Relaxed structures from a DFT study of the reaction O-H* + MoCl5 → O-MoCl4* + HCl (first ligand exchange) on hydroxylated monoclinic HfO2(-111), with 2.3 terminal OH and 2.3 bridging OH per nm²

They can include metastable forms and reference structures, such as a clean host or a free molecule. Learned potentials proposed many of the starting structures, and made any amorphous part.

A slab (Cl4H11Hf36MoO78, net moment 1 μB), relaxed in r2SCAN+rVV10 with the first 45 atoms held:
130
Lattice="11.8704 0 0 -4.9449 11.0328 0 0 0 27.5" pbc="T T F"
H 5.751 0.775 6.004
H 0.148 4.439 6
H 6.411 8.122 6.001
O 6.536 0.742 6.556
O 0.933 4.409 6.553
O 7.196 8.091 6.554
H 7.313 2.317 6.789
H 1.708 5.995 6.787
H -3.897 9.674 6.787
O 7.827 3.063 7.194
O 2.221 6.74 7.193
O -3.384 10.418 7.194
O 10.59 0.437 7.717
O 4.985 4.115 7.717
O -0.62 7.793 7.717
O 4.18 0.523 7.891
O -1.425 4.201 7.891
O 4.84 7.878 7.891
O 1.743 1.992 8.309
Hf 9.5 2.307 8.263
O 8.008 5.67 8.308
Hf 3.895 5.984 8.263
O 2.403 9.348 8.307
Hf -1.71 9.662 8.263
Hf 6.26 0.164 8.485
O 8.253 0.694 8.528
Hf 3.756 2.563 8.468
Hf 0.655 3.841 8.484
O 2.648 4.372 8.528
Hf -1.849 6.241 8.467
Hf 6.92 7.519 8.484
O -2.957 8.05 8.527
Hf 4.416 9.918 8.467
Hf 0.508 0.409 8.787
Hf 6.774 4.087 8.787
Hf 1.168 7.764 8.787
O 5.817 2.116 9.188
O 0.213 5.793 9.187
O 6.478 9.47 9.187
O -0.556 2.245 9.378
O 5.71 5.923 9.378
O 0.104 9.6 9.378
O 8.502 3.201 9.728
O 2.897 6.879 9.728
O -2.708 10.556 9.728
O 3.702 2.766 10.426
O -1.903 6.463 10.44
O 4.371 10.137 10.427
O 6.604 0.142 10.792
O 1.01 3.829 10.776
O 7.293 7.52 10.805
O 6.477 3.988 10.937
O 0.856 7.66 10.946
O 0.208 0.289 10.951
Hf 5.497 1.979 11.29
Hf -0.118 5.66 11.302
Hf 6.149 9.331 11.288
Hf -0.262 2.282 11.54
Hf 6.001 5.97 11.539
O 4.878 7.767 11.549
O 4.223 0.413 11.614
O -1.39 4.088 11.563
Hf 0.377 9.636 11.601
O 9.643 1.667 11.709
O 4.034 5.369 11.686
Hf 2.902 7.181 11.744
O -1.599 9.032 11.694
Hf 8.516 3.491 11.751
Hf -2.683 10.857 11.754
Hf 8.355 0.117 11.973
Hf 2.76 3.812 11.958
Hf -2.827 7.453 12.018
O 1.789 1.795 12.336
O 2.413 9.164 12.338
O 8.042 5.473 12.365
O 7.236 1.951 12.482
O 1.632 5.636 12.487
O -3.974 9.31 12.563
O 4.552 3.007 12.824
O -1.07 6.633 12.886
O 5.153 10.242 12.852
O -0.238 2.663 13.539
O 6.039 6.347 13.563
O 0.313 9.856 13.651
O 8.824 3.505 13.906
O 3.239 7.198 13.887
O 2.434 3.699 14.036
O -2.322 10.877 13.968
O 8.04 0.006 14.068
O -3.138 7.388 14.144
Hf 1.49 1.729 14.469
Hf 7.748 5.356 14.494
Hf 2.131 9.032 14.465
O 0.184 0.164 14.592
Hf -3.645 9.378 14.702
O 5.607 1.418 14.764
Hf 7.611 1.934 14.81
Hf 4.501 3.262 14.778
O 0.004 5.07 14.802
Hf 2.007 5.612 14.788
Hf 5.135 10.589 14.798
O 6.516 3.785 14.903
Hf -1.081 6.825 14.899
O 0.919 7.438 14.898
Hf -1.249 3.457 15.04
O 6.333 8.797 15.001
Hf 5.011 7.163 15.051
Hf -0.561 10.944 15.21
O 9.699 1.556 15.386
O 4.085 5.277 15.371
O 3.27 1.768 15.509
O 3.934 9 15.53
O -2.36 5.287 15.559
O -1.716 8.898 15.684
O 1.227 10.048 16.02
O 0.433 2.675 16.072
O 6.632 6.266 16.086
H 0.96 3.404 16.499
H 1.682 10.669 16.619
O 7.355 1.491 16.749
O 1.774 4.943 16.688
H 7.175 6.715 16.76
Cl -3.901 10.335 17.194
H 2.54 4.912 17.266
H 8.103 1.515 17.351
O 8.474 7.526 17.528
Cl -0.387 7.071 17.614
Mo -2.145 8.634 17.699
Cl -0.85 10.895 17.764
Cl -2.017 8.856 19.976

A slab (Cl4H11Hf36MoO78, net moment 1 μB), relaxed in r2SCAN+rVV10 with the first 45 atoms held:
130
Lattice="11.8704 0 0 -4.9449 11.0328 0 0 0 27.5" pbc="T T F"
H 5.751 0.775 6.004
H 0.148 4.439 6
H 6.411 8.122 6.001
O 6.536 0.742 6.556
O 0.933 4.409 6.553
O 7.196 8.091 6.554
H 7.313 2.317 6.789
H 1.708 5.995 6.787
H -3.897 9.674 6.787
O 7.827 3.063 7.194
O 2.221 6.74 7.193
O -3.384 10.418 7.194
O 10.59 0.437 7.717
O 4.985 4.115 7.717
O -0.62 7.793 7.717
O 4.18 0.523 7.891
O -1.425 4.201 7.891
O 4.84 7.878 7.891
O 1.743 1.992 8.309
Hf 9.5 2.307 8.263
O 8.008 5.67 8.308
Hf 3.895 5.984 8.263
O 2.403 9.348 8.307
Hf -1.71 9.662 8.263
Hf 6.26 0.164 8.485
O 8.253 0.694 8.528
Hf 3.756 2.563 8.468
Hf 0.655 3.841 8.484
O 2.648 4.372 8.528
Hf -1.849 6.241 8.467
Hf 6.92 7.519 8.484
O -2.957 8.05 8.527
Hf 4.416 9.918 8.467
Hf 0.508 0.409 8.787
Hf 6.774 4.087 8.787
Hf 1.168 7.764 8.787
O 5.817 2.116 9.188
O 0.213 5.793 9.187
O 6.478 9.47 9.187
O -0.556 2.245 9.378
O 5.71 5.923 9.378
O 0.104 9.6 9.378
O 8.502 3.201 9.728
O 2.897 6.879 9.728
O -2.708 10.556 9.728
O 3.705 2.767 10.44
O -1.907 6.462 10.433
O 4.365 10.11 10.432
O 6.614 0.167 10.797
O 1.008 3.821 10.794
O 7.282 7.512 10.791
O 0.199 0.297 10.939
O 6.471 3.97 10.943
O 0.859 7.662 10.945
Hf 5.476 1.981 11.288
Hf -0.122 5.677 11.315
Hf 6.169 9.322 11.296
Hf -0.275 2.279 11.548
O 4.213 0.419 11.591
O -1.384 4.089 11.577
Hf 6.003 5.963 11.55
O 4.888 7.764 11.602
Hf 0.385 9.648 11.587
O 9.602 1.681 11.67
Hf 8.526 3.528 11.73
O 4.034 5.338 11.681
Hf 2.911 7.152 11.743
O -1.571 9.052 11.724
Hf -2.702 10.858 11.76
Hf 8.378 0.095 11.957
Hf 2.749 3.792 11.988
Hf -2.828 7.469 12.015
O 1.745 1.804 12.349
O 8.026 5.486 12.337
O 2.436 9.134 12.326
O 7.224 1.955 12.541
O 1.641 5.623 12.484
O -3.965 9.313 12.514
O 5.212 10.352 12.846
O 4.568 2.942 12.898
O -1.085 6.647 12.865
O -0.346 2.506 13.586
O 5.98 6.225 13.58
O 0.465 10.052 13.618
O 8.822 3.549 13.857
O 3.234 7.188 13.9
O -2.416 10.941 13.944
O 2.407 3.676 14.054
O -3.208 7.319 14.104
O 3.085 11.009 14.054
Hf 2.15 8.998 14.435
Hf 1.439 1.707 14.503
Hf 7.743 5.382 14.504
Hf 7.599 1.954 14.602
O -0.027 5.045 14.734
Hf 1.968 5.588 14.794
O 0.908 7.424 14.786
O 6.246 8.758 14.756
Hf -3.621 9.298 14.8
Hf 5.141 10.566 14.812
Hf 4.505 3.247 14.854
Hf -1.129 6.901 14.907
O 0.211 0.111 15.006
O 6.542 3.765 14.992
O 5.724 1.386 15.147
Hf -1.28 3.493 15.068
Hf 5.01 7.152 15.058
Hf -0.656 10.861 15.141
O -1.541 8.952 15.185
O 4.071 5.231 15.395
O 9.456 1.601 15.478
O 3.258 1.734 15.493
O 3.916 9.034 15.515
O -2.373 5.291 15.576
O 0.38 2.702 16.096
O 6.691 6.391 16.099
O 1.025 9.697 16.183
H 0.906 3.448 16.511
H 7.222 7.125 16.51
O 1.695 4.902 16.674
O -3.816 8.67 16.701
H 2.382 4.994 17.338
H -3.043 8.624 17.275
Cl -0.586 7.247 17.473
Cl -0.992 10.865 17.713
Mo 0.973 9.242 17.953
Cl 2.717 7.748 18.066
O 2.108 10.617 18.575
H 6.592 0.345 18.956
Cl 0.064 8.997 20.053
